Relaxed crystal structures

BaCe2CoS5 (I4/mcm), relaxed in r2SCAN:
{"group": "I4/mcm", "cell": {"a": 7.897, "c": 13.536}, "sites": [["Ba", "4a", 0, 0, 0.25], ["Ce", "8h", 0.163, 0.663, 0], ["Co", "4b", 0, 0.5, 0.25], ["S", "4c", 0, 0, 0], ["S", "16l", 0.147, 0.647, 0.3639]]}

Co6S7 (R3m), relaxed in r2SCAN:
{"group": "R3m", "cell": {"a": 6.717, "c": 16.474}, "sites": [["Co", "3a", 0, 0, 0], ["Co", "3a", 0, 0, 0.4206], ["Co", "3a", 0, 0, 0.6183], ["Co", "9b", 0.8211, 0.1789, 0.16], ["S", "3a", 0, 0, 0.7484], ["S", "9b", 0.1445, 0.8555, 0.0917], ["S", "9b", 0.8493, 0.1507, 0.9124]]}

Co3S4 (P-3m1), relaxed in r2SCAN:
{"group": "P-3m1", "cell": {"a": 3.426, "c": 11.796}, "sites": [["Co", "1a", 0, 0, 0], ["Co", "2d", "1/3", "2/3", 0.2839], ["S", "2d", "1/3", "2/3", 0.0951], ["S", "2d", "1/3", "2/3", 0.6423]]}

CoS (R-3m), relaxed in r2SCAN:
{"group": "R-3m", "cell": {"a": 3.483, "c": 24.475}, "sites": [["Co", "3a", 0, 0, 0], ["Co", "6c", 0, 0, 0.1987], ["S", "3b", 0, 0, 0.5], ["S", "6c", 0, 0, 0.288]]}

MgCo2S4 (R-3m), relaxed in r2SCAN:
{"group": "R-3m", "cell": {"a": 3.782, "c": 31.67}, "sites": [["Mg", "3a", 0, 0, 0], ["Co", "6c", 0, 0, 0.223], ["S", "6c", 0, 0, 0.4653], ["S", "6c", 0, 0, 0.2908]]}

Co3S4 (P-3m1), relaxed in r2SCAN:
{"group": "P-3m1", "cell": {"a": 6.724, "c": 5.382}, "sites": [["Co", "1b", 0, 0, 0.5], ["Co", "3e", 0.5, 0, 0], ["Co", "2d", "1/3", "2/3", 0.5875], ["S", "2d", "1/3", "2/3", 0.1955], ["S", "6i", 0.833, 0.167, 0.2399]]}
